Relaxed surfaces of Ta2LiN3 (Pmmn)

Miller indices refer to the conventional cell with roughly a = 15.3 Å, b = 3.0 Å, c = 5.2 Å. A slab's termination, or an adsorbate's site, needn't be the most stable one. Unless it was free, the lattice is the bulk crystal's, which may come from another functional.

A (201) slab (12 Li, 36 N and 24 Ta atoms), relaxed in r2SCAN:
72
Lattice="3.0377 0 0 0 18.5258 0 0 0 27.2113" pbc="T T F"
N 2.278 0.078 7.634
Li 0.759 13.772 7.683
Li 2.278 4.941 7.989
N 0.759 3.305 8.071
N 0.759 6.756 8.218
N 0.759 9.64 8.214
Ta 2.278 1.967 8.313
Ta 2.278 8.149 8.386
Ta 2.278 11.166 8.443
N 0.759 15.79 8.373
Ta 0.759 17.828 8.773
N 2.278 13.259 8.958
Ta 2.278 15.267 9.616
N 0.759 1.281 9.673
N 2.278 17.267 10.147
N 2.278 4.935 10.233
Ta 0.759 3.345 10.326
N 2.278 7.925 10.293
Ta 0.759 6.395 10.369
N 2.278 11.091 10.45
Ta 0.759 12.696 10.443
Li 0.759 9.502 10.562
Li 2.278 0.613 11.069
N 0.759 14.782 11.115
Li 0.759 16.888 11.666
N 2.278 2.764 11.823
N 0.759 6.438 12.416
Li 2.278 8.066 12.414
Ta 2.278 4.863 12.477
Ta 2.278 11.064 12.512
N 0.759 9.664 12.587
Ta 2.278 14.191 12.641
N 0.759 0.239 12.688
N 0.759 12.586 12.656
Ta 0.759 2.305 13.285
N 2.278 16.227 13.284
N 0.759 4.256 13.927
Ta 2.278 18.178 13.926
N 2.278 1.718 14.524
Ta 0.759 6.292 14.57
N 2.278 7.897 14.555
N 2.278 10.819 14.624
Ta 0.759 9.419 14.699
Ta 0.759 15.62 14.734
Li 0.759 12.417 14.797
N 2.278 14.045 14.796
N 0.759 17.719 15.388
Li 2.278 3.595 15.545
Li 0.759 1.344 16.142
N 2.278 5.701 16.097
Li 2.278 10.981 16.649
Ta 2.278 7.787 16.768
N 0.759 9.392 16.761
Ta 2.278 14.088 16.842
N 0.759 12.558 16.918
Ta 2.278 17.138 16.886
N 0.759 15.548 16.978
N 0.759 3.216 17.064
N 2.278 0.676 17.538
Ta 0.759 5.216 17.595
N 0.759 7.224 18.253
Ta 2.278 2.655 18.439
N 2.278 4.693 18.838
Ta 0.759 9.317 18.768
Ta 0.759 12.334 18.826
Ta 0.759 18.516 18.898
N 2.278 10.843 18.997
N 2.278 13.727 18.993
N 2.278 17.178 19.14
Li 0.759 15.542 19.222
Li 2.278 6.711 19.528
N 0.759 1.879 19.578

A (311) slab (20 Li, 60 N and 40 Ta atoms), relaxed in r2SCAN:
120
Lattice="6.0276 0 0 -1.4349 17.2262 0 0 0 27.2656" pbc="T T F"
N 0.763 9.544 7.542
N 0.83 12.923 7.823
N 2.162 15.79 8.273
Ta -0.652 8.418 8.526
N 3.8 6.874 8.554
Ta 2.224 8.368 8.598
N 0.488 3.859 8.724
Li 2.189 5.242 8.71
N 0.737 6.858 8.696
Ta 0.741 11.235 8.692
Ta 5.297 5.367 8.94
Li 2.118 2.497 9.018
Ta 1.939 14.009 9
N 3.803 3.943 9.121
N 0.597 0.815 9.184
Li 3.653 11.079 9.15
Li -0.845 13.675 9.196
N 3.705 1 9.299
Ta 5.269 2.337 9.276
Ta 3.661 16.528 9.475
Ta 0.671 16.681 9.546
N 3.742 9.193 9.785
N 0.796 9.139 9.985
N -0.702 11.691 10.037
N 2.1 11.933 10.024
N 3.63 14.544 10.322
N 0.644 14.528 10.389
Ta 3.748 7.224 10.793
N 5.257 5.623 10.929
Ta 0.797 7.185 10.892
N 2.235 5.648 10.996
Ta 3.589 4.153 11.114
Ta -0.808 9.834 11.061
N 5.119 2.589 11.194
Li 0.689 4.02 11.189
Li 2.225 10.002 11.25
Li 3.661 12.532 11.312
Ta 3.622 1.036 11.414
N 2.276 2.695 11.416
Ta 0.738 12.537 11.468
Li 0.586 1.248 11.604
N 3.682 16.854 11.6
N 0.594 16.874 11.681
Ta -0.917 15.288 11.752
Ta 2.17 15.263 11.794
N 2.248 7.972 12.202
N 5.275 7.987 12.219
N 0.581 10.781 12.411
N 3.814 10.485 12.483
N -0.87 13.262 12.694
N 2.153 13.285 12.726
Ta 2.232 6.008 13.157
Ta 5.289 5.988 13.188
N 0.723 4.445 13.324
N 3.745 4.419 13.292
Li 5.194 2.787 13.409
Ta 3.707 8.69 13.445
N 3.55 1.371 13.538
Ta 2.147 2.939 13.515
Li 0.715 8.813 13.561
N 0.755 1.469 13.727
Li 2.155 11.253 13.705
Ta -0.837 11.376 13.821
Ta 0.723 17.127 13.75
Li 5.138 0.053 13.856
N 2.147 15.621 13.941
N -0.875 15.647 13.973
Ta 0.637 14.058 14.109
Ta 3.609 14.078 14.077
N 0.717 6.781 14.539
N 3.74 6.804 14.571
N 5.084 9.581 14.783
N 2.289 9.285 14.855
N 3.622 12.079 15.047
N 0.622 12.094 15.063
Ta 0.699 4.803 15.472
Ta 3.787 4.778 15.513
N 2.276 3.192 15.584
Li 3.719 1.592 15.662
N 5.216 3.212 15.666
Ta 2.131 7.529 15.797
N 2.028 0.145 15.85
Ta 0.683 1.804 15.852
Li 5.236 7.534 15.954
Li 0.645 10.064 16.016
N 5.213 0.251 16.071
Li 2.181 16.046 16.076
Ta 3.678 10.232 16.204
Ta -0.72 15.913 16.152
N 0.635 14.418 16.27
N 3.64 14.443 16.337
Ta 2.073 12.881 16.374
Ta -0.878 12.842 16.472
N 2.226 5.538 16.876
N 5.268 5.522 16.944
N 0.77 8.133 17.241
N 3.572 8.375 17.229
N 2.074 10.927 17.28
N -0.872 10.873 17.481
Ta 2.199 3.385 17.719
Ta 5.236 3.538 17.79
Ta 5.063 0.502 17.989
N 0.6 1.84 17.967
N 3.708 2.025 18.082
Li 3.715 6.391 18.07
Li 5.244 8.987 18.115
N -0.933 16.123 18.144
Li 2.187 0.343 18.248
Ta 0.93 6.057 18.265
Ta 3.601 14.699 18.326
N 2.382 16.207 18.541
Ta 2.129 8.831 18.574
N 2.133 13.208 18.57
Li 0.681 14.824 18.556
Ta 3.522 11.648 18.74
Ta 0.646 11.698 18.668
N -0.93 13.192 18.712
N 0.708 4.276 18.993
N 2.04 7.143 19.443
N 2.107 10.522 19.724

A (011) slab (16 Li, 48 N and 32 Ta atoms), relaxed in r2SCAN:
96
Lattice="6.0276 0 0 0 15.3228 0 0 0 27.9777" pbc="T T F"
Ta 0.755 11.492 7.657
Ta 3.776 11.492 7.764
N 5.319 10.155 8.337
N 5.319 12.829 8.337
N 2.268 10.166 8.381
N 2.268 12.819 8.381
Li 3.7 8.724 9.183
Li 3.7 14.261 9.183
Ta 0.815 9.016 9.327
Ta 0.815 13.968 9.327
N 2.015 0.121 9.857
N 2.015 7.54 9.857
N 5.322 7.785 10.144
N 5.322 15.199 10.144
Ta 2.314 11.492 10.208
Ta 5.245 11.492 10.151
Li 3.64 1.184 10.814
Li 3.64 6.478 10.814
Ta 0.787 1.206 11.005
Ta 0.787 6.455 11.005
N 0.756 10.137 10.996
N 3.74 10.181 11.031
N 0.756 12.847 10.996
N 3.74 12.804 11.031
N 2.144 2.499 11.717
N 5.218 2.463 11.72
N 2.144 5.162 11.717
N 5.218 5.199 11.72
Ta 5.115 8.899 11.776
Ta 5.115 14.085 11.776
Li 2.213 8.83 11.951
Li 2.213 14.154 11.951
Ta 0.674 3.831 12.548
Ta 3.621 3.831 12.479
N 0.609 0.094 12.594
N 0.609 7.567 12.594
N 3.803 7.752 12.752
Ta 0.77 11.492 12.832
Ta 3.739 11.492 12.791
N 3.803 15.232 12.752
Li 2.165 1.141 13.516
Ta 5.179 1.348 13.515
Ta 5.179 6.313 13.515
Li 2.165 6.52 13.516
N 5.266 10.151 13.642
N 5.266 12.833 13.642
N 2.232 10.182 13.653
N 2.232 12.802 13.653
N 0.638 2.521 14.325
N 3.631 2.49 14.336
N 0.638 5.141 14.325
N 3.631 5.171 14.336
Li 0.705 8.802 14.462
Ta 3.718 9.01 14.463
Ta 3.718 13.974 14.463
Li 0.705 14.182 14.462
Ta 2.1 3.831 15.146
N 5.094 0.091 15.226
Ta 5.158 3.831 15.186
N 5.094 7.571 15.226
N 2.261 7.755 15.384
Ta 2.196 11.492 15.429
N 2.261 15.229 15.384
Ta 5.276 11.492 15.498
Li 0.656 1.168 16.027
Li 0.656 6.493 16.027
Ta 3.783 1.238 16.202
Ta 3.783 6.423 16.202
N 3.68 10.124 16.258
N 0.725 10.161 16.26
N 0.725 12.823 16.26
N 3.68 12.86 16.258
N 5.157 2.519 16.947
N 5.157 5.142 16.947
N 2.114 2.475 16.981
N 2.114 5.186 16.981
Ta 2.082 8.868 16.973
Ta 2.082 14.116 16.973
Li 5.257 8.845 17.164
Li 5.257 14.139 17.164
N 3.575 0.124 17.833
Ta 0.556 3.831 17.769
Ta 3.652 3.831 17.827
N 3.575 7.538 17.833
N 0.855 7.782 18.121
N 0.855 15.202 18.121
Ta 2.054 1.355 18.651
Ta 2.054 6.307 18.651
Li 5.197 1.062 18.795
Li 5.197 6.599 18.795
N 0.602 2.504 19.597
N 3.579 2.493 19.64
N 0.602 5.157 19.597
N 3.579 5.168 19.64
Ta 5.121 3.831 20.214
Ta 2.115 3.831 20.321

A (100) slab (4 Li, 12 N and 8 Ta atoms), relaxed in r2SCAN:
24
Lattice="3.0377 0 0 0 5.2062 0 0 0 30.0158" pbc="T T F"
N 2.278 3.806 7.534
Ta 0.759 3.266 8.566
Li 2.278 0.359 8.713
N 2.278 2.113 9.803
N 0.759 4.738 9.859
Ta 0.759 1.215 11.18
Ta 2.278 3.846 11.187
N 2.278 2.102 12.521
N 0.759 4.729 12.499
Ta 0.759 3.082 13.711
Li 2.278 0.402 13.875
N 2.278 3.769 14.903
N 0.759 1.437 15.113
Li 0.759 4.804 16.141
Ta 2.278 2.124 16.305
N 2.278 0.477 17.517
N 0.759 3.104 17.494
Ta 0.759 1.36 18.829
Ta 2.278 3.991 18.835
N 2.278 0.468 20.157
N 0.759 3.094 20.213
Li 0.759 4.847 21.303
Ta 2.278 1.94 21.45
N 0.759 1.4 22.482

A (111) slab (16 Li, 48 N and 32 Ta atoms), relaxed in r2SCAN:
96
Lattice="6.0276 0 0 1.5309 15.5458 0 0 0 26.4971" pbc="T T F"
Ta 6.774 11.03 7.651
Ta 3.747 10.997 7.759
N 2.27 9.597 8.149
N 5.286 9.592 8.094
N 6.972 15.001 8.123
N 5.264 12.237 8.503
N 2.246 12.222 8.569
Li 3.678 8.061 8.671
Ta 6.828 8.358 8.87
N 1.997 6.796 9.141
Ta 6.776 13.477 9.22
Ta 0.551 0.535 9.316
Li 3.733 0.454 9.276
N 5.304 6.986 9.487
Li 3.724 13.275 9.678
Li 3.631 5.621 9.932
N 2.146 1.567 10.05
Ta 0.779 5.558 10.11
Ta 5.235 10.637 10.118
N 5.201 1.548 10.193
Ta 2.274 10.641 10.187
N 2.107 14.596 10.533
N 2.155 4.181 10.61
N 5.22 4.204 10.612
N 6.771 9.159 10.723
N 5.345 14.333 10.667
N 3.711 9.206 10.764
Ta 3.611 2.743 11.119
Ta 0.689 2.74 11.214
N 3.747 11.802 11.189
N 6.765 11.808 11.185
Ta 5.113 7.839 11.255
Li 2.21 7.728 11.43
Li 3.685 15.442 11.66
Ta 5.18 0.012 11.858
N 6.632 6.381 11.863
N 3.799 6.525 12.048
Ta 5.269 12.906 12.026
Li 2.226 13 12.189
Ta 5.178 4.998 12.579
Li 2.159 5.192 12.6
N 0.647 1.107 12.717
N 3.647 1.078 12.708
Ta 3.728 10.198 12.711
Ta 6.777 10.177 12.762
N 0.644 3.697 13.164
N 3.645 3.72 13.161
N 6.61 14.105 13.18
N 2.226 8.749 13.333
N 5.253 8.726 13.336
N 3.818 13.887 13.317
Ta 2.12 2.269 13.735
Ta 5.17 2.248 13.786
N 2.222 11.339 13.78
N 5.251 11.368 13.789
Li 6.739 7.254 13.897
Ta 3.719 7.448 13.918
Li 2.175 14.991 14.308
N 5.098 5.921 14.449
Ta 5.16 15.085 14.472
N 2.265 6.065 14.634
Ta 3.717 12.434 14.639
Li 6.744 12.55 14.837
Li 0.66 4.718 15.067
Ta 3.784 4.607 15.243
N 2.132 0.638 15.312
N 5.15 0.644 15.308
Ta 2.181 9.706 15.283
Ta 5.287 9.703 15.378
N 5.186 3.24 15.733
N 2.127 3.287 15.774
N 5.083 13.659 15.83
N 3.677 8.242 15.885
N 6.743 8.265 15.887
N 2.293 13.396 15.964
Ta 0.596 1.805 16.31
N 3.697 10.898 16.304
Ta 3.662 1.809 16.379
Ta 2.09 6.888 16.387
N 6.751 10.879 16.447
Li 5.266 6.825 16.565
Li 6.705 14.716 16.819
N 3.594 5.46 17.01
Ta 2.319 11.911 17.181
Li 5.165 11.992 17.221
Ta 3.652 14.515 17.277
N 0.873 5.65 17.356
Ta 2.07 4.088 17.627
Li 5.22 4.385 17.826
N 0.624 0.224 17.928
N 3.633 0.209 17.994
N 0.599 2.849 18.348
N 3.611 2.854 18.404
N 3.456 12.991 18.374
Ta 5.151 1.449 18.738
Ta 2.124 1.416 18.846

A (101) slab (12 Li, 36 N and 24 Ta atoms), relaxed in r2SCAN:
72
Lattice="3.0377 0 0 0 16.1831 0 0 0 29.8792" pbc="T T F"
Ta 0.759 13.049 7.665
Li 0.759 7.608 7.837
N 2.278 14.58 7.863
Ta 0.759 16.067 8.54
N 2.278 1.13 8.607
N 2.278 12.039 8.714
N 2.278 6.771 8.841
N 0.759 9.312 8.95
Li 0.759 2.721 9.139
N 2.278 4.241 9.713
Ta 0.759 5.731 9.973
Ta 2.278 8.453 9.998
Ta 0.759 11.127 9.959
Ta 2.278 13.854 10.003
N 0.759 15.4 10.378
Li 2.278 0.8 10.826
N 2.278 10.277 11.083
N 0.759 7.564 11.243
N 0.759 12.871 11.182
N 0.759 2.231 11.349
Ta 2.278 3.584 11.579
N 0.759 5.026 12.092
Li 0.759 9.437 12.441
Ta 0.759 14.643 12.419
Ta 2.278 6.589 12.524
Li 2.278 11.835 12.452
N 2.278 0.015 12.853
Ta 0.759 1.468 13.386
N 2.278 2.787 13.652
N 2.278 8.387 13.712
N 2.278 13.645 13.69
N 0.759 10.977 13.866
Li 0.759 4.307 14.165
N 2.278 5.884 14.552
Ta 0.759 7.408 14.947
Ta 2.278 10.063 14.89
Ta 2.278 15.474 14.932
Ta 0.759 12.82 14.989
N 0.759 0.816 15.327
Li 2.278 2.392 15.714
N 2.278 11.906 16.013
N 0.759 3.912 16.227
N 0.759 9.238 16.189
N 0.759 14.495 16.167
Ta 2.278 5.231 16.493
N 0.759 6.685 17.026
Ta 0.759 0.111 17.356
Li 0.759 11.047 17.427
Li 2.278 13.446 17.438
Ta 2.278 8.239 17.461
N 2.278 1.674 17.787
Ta 0.759 3.115 18.3
N 2.278 4.469 18.53
N 2.278 15.318 18.636
N 2.278 10.011 18.697
N 0.759 12.605 18.796
Li 0.759 5.9 19.053
N 2.278 7.483 19.501
Ta 2.278 0.969 19.906
Ta 0.759 9.029 19.876
Ta 2.278 11.755 19.92
Ta 0.759 14.429 19.881
N 0.759 2.458 20.167
Li 2.278 3.978 20.74
N 2.278 13.57 20.929
N 0.759 16.112 21.039
N 0.759 10.844 21.165
N 0.759 5.57 21.273
Ta 2.278 6.815 21.339
N 0.759 8.302 22.016
Li 2.278 15.274 22.043
Ta 2.278 9.833 22.214

A (211) slab (20 Li, 60 N and 40 Ta atoms), relaxed in r2SCAN with the first 48 atoms held:
120
Lattice="6.0276 0 0 -2.9658 16.1964 0 0 0 28.5016" pbc="T T F"
N 0.638 2.189 11.974
N 3.641 2.217 11.976
Ta 2.089 0.665 12.347
Li -2.332 14.014 12.333
Ta 5.155 0.655 12.376
Ta 0.781 8.731 12.443
Ta 3.742 8.74 12.414
Ta -0.84 11.435 12.37
Ta 0.744 14.158 12.42
Li 2.236 11.579 12.457
N -0.771 7.179 12.814
N 2.232 7.206 12.816
Li 0.705 5.622 13.191
Ta 3.657 5.789 13.21
N 5.073 4.197 13.538
N 0.576 12.491 13.605
N -0.856 15.013 13.585
N 2.169 15.036 13.6
N 2.294 4.349 13.734
N -0.771 9.729 13.687
N 2.232 9.706 13.672
N -2.203 12.251 13.667
Ta 3.71 2.757 14.063
Li 0.634 2.924 14.082
N 5.135 1.339 14.456
N 2.11 1.367 14.459
Li 2.165 13.164 14.815
Ta -2.407 16.012 14.829
Ta -0.75 7.88 14.925
Ta 2.212 7.89 14.897
Ta 3.657 10.585 14.852
Li 0.705 10.728 14.939
Ta -0.787 13.308 14.903
Ta 0.658 16.002 14.858
N 3.726 6.329 15.296
N 0.701 6.356 15.299
Li -0.826 4.772 15.673
Ta 2.126 4.939 15.692
N 3.542 3.347 16.02
N 2.294 11.401 16.15
N -0.955 11.641 16.087
N -2.387 14.163 16.068
N 0.638 14.186 16.082
N 0.763 3.499 16.217
N 0.701 8.856 16.155
N 3.726 8.879 16.169
Ta 2.179 1.907 16.545
Li 5.131 2.074 16.564
Ta 0.742 10.346 7.62
Ta 3.753 10.313 7.713
N -0.733 8.878 7.802
N 2.25 8.878 7.857
Li 3.711 7.267 8.181
N 2.032 5.926 8.426
Ta 0.822 7.436 8.389
N -0.747 11.38 8.663
N 2.222 11.374 8.71
N 5.182 0.663 8.805
N -0.693 6.053 8.786
N 0.766 14.109 8.779
Li 3.649 4.615 8.947
Ta 0.774 4.497 9.208
N 2.15 3.004 9.37
N 5.246 3.199 9.462
Ta 0.737 12.496 9.741
Ta 1.968 15.213 9.819
Ta 0.632 1.544 9.901
Ta 3.666 1.704 9.915
Ta -0.774 9.567 9.958
Ta 2.27 9.563 10.014
Li -0.837 14.924 10.043
Li 3.683 12.289 10.07
N 0.75 8.002 10.318
N 3.739 8.048 10.359
Ta -0.905 6.606 10.691
Li 2.218 6.465 10.789
N -2.362 15.934 11.049
N 0.63 5.062 11.059
N 2.088 13.377 11.079
N 0.661 15.937 11.094
N 3.755 10.539 11.204
N 0.724 10.551 11.21
N -0.706 13.105 11.182
N 3.803 5.194 11.251
Ta 5.195 3.559 11.551
Li 2.143 3.769 11.657
N 3.596 0.489 16.928
N 0.561 0.515 16.973
Ta 2.181 9.758 17.282
Li 0.647 12.319 17.252
Ta 2.078 15.161 17.264
Ta 0.652 7.013 17.405
Li -0.807 9.868 17.391
Ta 3.681 12.451 17.422
Ta -0.875 15.147 17.351
Ta 3.754 7.005 17.481
N -0.807 5.481 17.776
N 2.134 5.457 17.754
Ta 0.547 4.02 18.092
Li 3.697 3.91 18.199
N 2.091 13.33 18.42
N 2.011 2.483 18.49
N 2.162 8.011 18.644
N 0.737 10.58 18.628
N 3.541 10.792 18.62
N -0.899 13.345 18.587
N -0.812 7.996 18.716
N 5.341 2.619 18.794
Ta 0.54 1.04 18.897
Li 3.624 1.218 19.058
N 2.128 15.819 19.376
Li -0.842 11.6 19.53
N -0.936 15.829 19.493
Ta 0.762 8.936 19.65
Li 3.634 8.991 19.701
Ta 0.644 14.304 19.681
Ta -2.504 14.291 19.755
Ta 2.069 11.574 19.992
N 2.154 13.324 20.93
N 1.756 9.945 20.996

A (302) slab (20 Li, 60 N and 40 Ta atoms), relaxed in r2SCAN:
120
Lattice="3.0377 0 0 0 34.396 0 0 0 27.3092" pbc="T T F"
N 2.278 31.16 7.653
N 0.759 28.291 7.895
N 2.278 25.607 8.307
Ta 0.759 15.516 8.493
N 2.278 17.057 8.463
Ta 2.278 32.885 8.61
N 0.759 34.248 8.574
Li 2.278 1.433 8.677
Ta 0.759 30.195 8.682
N 2.278 19.877 8.77
Ta 0.759 18.652 8.888
Ta 2.278 27.507 8.874
Li 2.278 12.698 9.026
Li 0.759 21.662 9.022
N 0.759 3.135 9.157
Li 0.759 10.031 9.427
N 2.278 23.196 9.366
Ta 0.759 24.802 9.399
Ta 2.278 4.476 9.492
N 0.759 5.978 9.492
N 2.278 14.667 9.731
Ta 2.278 7.465 9.888
N 2.278 29.422 9.905
N 0.759 32.021 9.872
N 0.759 12.045 10.244
N 0.759 26.717 10.41
N 2.278 9.465 10.614
Ta 2.278 16.667 10.69
N 0.759 18.252 10.802
Ta 0.759 33.951 10.803
N 2.278 1.13 10.946
Li 2.278 20 10.976
Li 2.278 31.122 11.106
Ta 0.759 14.043 11.154
Ta 0.759 2.521 11.286
N 0.759 21.467 11.299
Ta 2.278 22.92 11.28
Li 0.759 28.734 11.262
N 2.278 4.045 11.364
Ta 2.278 11.297 11.533
N 0.759 24.361 11.658
Li 0.759 5.584 11.795
Ta 2.278 25.951 11.842
N 2.278 7.171 11.891
Ta 0.759 8.741 12.052
N 0.759 15.902 12.05
N 2.278 33.168 12.216
N 2.278 13.296 12.326
N 0.759 30.526 12.634
N 2.278 27.897 12.806
Ta 0.759 17.862 12.936
N 0.759 10.749 12.954
N 2.278 19.471 13.099
Ta 2.278 0.751 13.164
N 0.759 2.316 13.321
Ta 0.759 21.046 13.338
Li 2.278 3.896 13.52
Li 2.278 15.104 13.488
N 2.278 22.354 13.502
Ta 0.759 32.493 13.592
Ta 2.278 29.739 13.717
N 0.759 5.482 13.807
Li 0.759 12.732 13.822
Li 0.759 23.94 13.789
Ta 2.278 6.79 13.972
N 2.278 25.52 13.988
Ta 0.759 27.085 14.145
N 0.759 8.365 14.21
Ta 2.278 9.974 14.373
N 2.278 17.087 14.355
N 0.759 34.335 14.503
N 2.278 31.706 14.675
N 0.759 14.54 14.983
N 0.759 29.064 15.093
N 2.278 11.934 15.259
Ta 2.278 19.095 15.257
N 0.759 20.665 15.419
Ta 0.759 1.885 15.468
Li 2.278 22.252 15.514
N 2.278 3.475 15.651
Ta 0.759 16.539 15.776
N 0.759 23.791 15.945
Ta 0.759 4.917 16.029
N 2.278 6.369 16.01
Ta 2.278 25.315 16.023
Li 2.278 33.498 16.048
Ta 2.278 13.794 16.155
Li 0.759 31.11 16.203
Li 0.759 7.836 16.333
N 0.759 26.707 16.363
N 2.278 9.584 16.507
Ta 2.278 28.281 16.506
Ta 0.759 11.169 16.619
N 0.759 18.371 16.695
N 2.278 1.119 16.899
N 2.278 15.791 17.065
Ta 0.759 20.371 17.421
N 2.278 30.212 17.438
N 0.759 32.811 17.404
N 0.759 13.169 17.578
N 2.278 21.858 17.817
Ta 0.759 23.361 17.817
Ta 2.278 3.034 17.91
N 0.759 4.64 17.943
Li 2.278 17.805 17.882
N 2.278 24.702 18.152
Li 2.278 6.174 18.287
Li 0.759 15.139 18.284
Ta 0.759 0.33 18.435
Ta 2.278 9.184 18.421
N 0.759 7.959 18.539
Li 0.759 26.403 18.632
Ta 2.278 32.037 18.627
N 2.278 27.984 18.735
Ta 0.759 29.347 18.7
N 0.759 10.779 18.846
Ta 2.278 12.32 18.816
N 0.759 2.229 19.002
N 2.278 33.942 19.414
N 0.759 31.073 19.656
